KRb3Br2Cl2F4 (Amm2)

This crystal was modelled from RbClF (I4/mmm; itself a constructed crystal) by replacing 25% of the Rb by K in an ordered pattern, then replacing 50% of the Cl by Br in an ordered pattern.

How was it computed?
We optimised the atoms and lattice with plane-wave r2SCAN in our DFT code, keeping the symmetry. We then ran the hybrid HSE06 (VASP) on the result.

Computing times, on virtual CPUs of a shared AMD EPYC server
Method | k-points | One run
r2SCAN (our DFT code) | 5×5×5 | 2 min on 1 CPU
r2SCAN+D3(BJ)-ATM (our DFT code) | 5×5×5 | 73 s on 1 CPU
DD-r2SCANH (our DFT code) | 3×3×3 | 1.7 min on 2 CPUs
HSE06 (VASP) | 3×3×3 | not given
One run is the wall time to compute the 12-atom cell from scratch, at fixed geometry with those k-points, plus any analysis of its bands, orbitals and charges, which differs between methods. One run of DD-r2SCANH (our DFT code) leaves out the run for its permittivity.

The formation energy's elemental references include the Br2 molecule.

Where are the atoms?
data_KRb3Br2Cl2F4
_symmetry_space_group_name_H-M 'Amm2'
_symmetry_Int_Tables_number 38
_cell_length_a 5.591
_cell_length_b 5.612
_cell_length_c 19.207
_cell_angle_alpha 90
_cell_angle_beta 90
_cell_angle_gamma 90
loop_
_atom_site_label
_atom_site_fract_x
_atom_site_fract_y
_atom_site_fract_z
F1 0 0 0.3156
F2 0.5 0 0.8085
F3 0.5 0 0.1812
F4 0 0 0.689
Br1 0 0 0.4414
Cl1 0.5 0 0.9432
Br2 0.5 0 0.0598
Cl2 0 0 0.5576
K1 0 0 0.1763
Rb1 0.5 0 0.6686
Rb2 0.5 0 0.3286
Rb3 0 0 0.8301

What is known of its stability?
At 0 K, r2SCAN finds no imaginary vibration at the zone centre. Its r2SCAN energy of mixing from KRb3Cl4F4 and KRb3Br4F4 in the Amm2 structure is −6 meV/atom.

What does the calculation predict?
Property | r2SCAN | HSE06
Band gap (eV) | 2.90 | 4.02
Formation energy (eV/atom) | −2.015 | n/a
Volume per atom (Å³) | 25.11 | n/a
Mean static permittivity | 7.8 | n/a

In r2SCAN the gap is indirect; the valence edge is mainly Br p and Cl p; the conduction edge is mainly Br p and Cl p. The hybrid DD-r2SCANH in our DFT code disagrees on the band gap, giving 6.13 eV. The machine-learned potential SevenNet-l3i5 disagrees on the volume per atom, giving 27.50 Å³.